Relaxed surfaces of Mg2BiI (I-42d)

Miller indices refer to the conventional cell with roughly a = 6.6 Å, c = 13.1 Å. A slab's termination, or an adsorbate's site, needn't be the most stable one. Unless it was free, the lattice is the bulk crystal's, which may come from another functional.

A (101) slab (6 Bi, 6 I and 12 Mg atoms), relaxed in r2SCAN+rVV10 with the first 12 atoms held:
24
Lattice="6.5521 0 0 -3.2761 7.5921 0 0 0 31.2574" pbc="T T F"
Bi 3.276 0.262 11.663
Mg -1.638 5.696 12.206
I 0 3.351 13.141
Mg 4.697 1.1 13.88
I 3.276 6.44 14.618
Mg 1.638 4.095 15.553
Bi 3.276 1.937 16.096
Mg -1.421 7.278 16.835
Bi 0 5.027 17.574
Mg 4.914 2.869 18.117
I 0 0.524 19.051
Mg 1.421 5.864 19.79
I 0.201 6.32 7.222
I 0.044 1.886 8.661
Mg -1.144 4.464 8.7
Mg 1.656 7.169 9.529
Bi 3.155 4.885 10.193
Mg 1.887 2.504 10.885
I 3.315 3.544 20.552
Mg 1.477 1.287 21.652
Bi -0.162 6.628 21.949
Mg -0.98 4.042 22.523
Mg 4.978 0.415 23.399
Bi 0.37 2.208 24.065

A (101) slab (12 Bi, 12 I and 24 Mg atoms), relaxed in r2SCAN+rVV10 with the first 26 atoms held:
48
Lattice="6.5521 0 0 0 15.1842 0 0 0 32.1922" pbc="T T F"
Bi 3.276 0.262 11.663
Bi 0 7.854 11.663
Mg 4.914 5.696 12.206
Mg 1.638 13.288 12.206
I 0 3.351 13.141
I 3.276 10.943 13.141
Mg 4.697 1.1 13.88
Mg 1.421 8.692 13.88
I 3.276 6.44 14.618
I 0 14.032 14.618
Mg 1.638 4.095 15.553
Mg 4.914 11.687 15.553
Bi 3.276 1.937 16.096
Bi 0 9.53 16.096
Mg 5.131 7.278 16.835
Mg 1.855 14.87 16.835
Bi 0 5.027 17.574
Bi 3.276 12.619 17.574
Mg 4.914 2.869 18.117
Mg 1.638 10.461 18.117
I 0 0.524 19.051
I 3.276 8.116 19.051
Mg 1.421 5.864 19.79
Mg 4.697 13.457 19.79
I 3.276 3.613 20.529
I 0 11.205 20.529
I 0.372 6.486 7.222
I 0.164 2.041 8.789
Mg 5.624 4.731 8.82
I 3.427 9.585 8.764
Mg 1.787 7.358 9.576
Mg 3.248 12.53 9.588
Bi 0.194 12.47 9.79
Bi 3.225 4.979 10.109
Mg 5.542 14.966 10.14
Mg 5.326 10.182 10.871
Mg 2.027 2.658 10.984
Mg 1.493 1.453 21.628
Mg 4.831 8.941 21.756
Bi 3.104 14.333 21.889
Bi 6.512 6.72 21.98
Mg 2.274 11.76 22.45
Mg 5.402 4.398 23.192
Mg 4.955 0.563 23.36
Mg 2.191 7.219 23.598
Bi 3.338 9.75 23.982
Bi 0.425 2.253 24.069
I 3.322 5.098 24.912

A (102) slab (10 Bi, 10 I and 20 Mg atoms), relaxed in r2SCAN+rVV10 with the first 8 atoms held:
40
Lattice="6.5521 0 0 0 18.9565 0 0 0 24.2429" pbc="T T F"
Mg 1.638 0.255 11.964
Bi 3.276 2.474 12.121
Mg 1.855 4.844 12.121
Bi 3.276 7.214 12.121
I 3.276 11.953 12.121
Mg 1.421 14.322 12.121
I 3.276 16.692 12.121
Mg 1.638 9.433 12.278
Bi 3.568 11.787 6.691
Bi 3.767 7.067 6.947
I 3.34 2.461 7.501
I 3.352 16.638 7.468
Mg 2.387 9.448 7.61
Mg 1.892 13.588 7.903
Mg 2.24 5.155 8.094
Mg 2.14 0.007 8.276
Mg 4.87 11.949 9.142
Mg 4.537 7.363 9.611
I 0.12 9.499 9.742
Mg 5.133 16.482 9.737
I 6.547 4.83 9.835
Bi 6.509 14.1 9.791
Bi 6.436 18.951 9.784
Mg 5.003 2.333 9.974
Mg 5.003 7.355 14.269
I 6.547 4.858 14.408
I 0.12 0.189 14.501
Bi 6.436 9.694 14.459
Mg 5.133 12.163 14.506
Bi 6.509 14.545 14.452
Mg 4.537 2.325 14.632
Mg 4.87 16.696 15.101
Mg 2.14 9.681 15.967
Mg 2.24 4.533 16.148
Mg 1.892 15.057 16.34
Mg 2.387 0.24 16.633
I 3.34 7.227 16.742
I 3.352 12.007 16.775
Bi 3.767 2.621 17.296
Bi 3.568 16.857 17.552
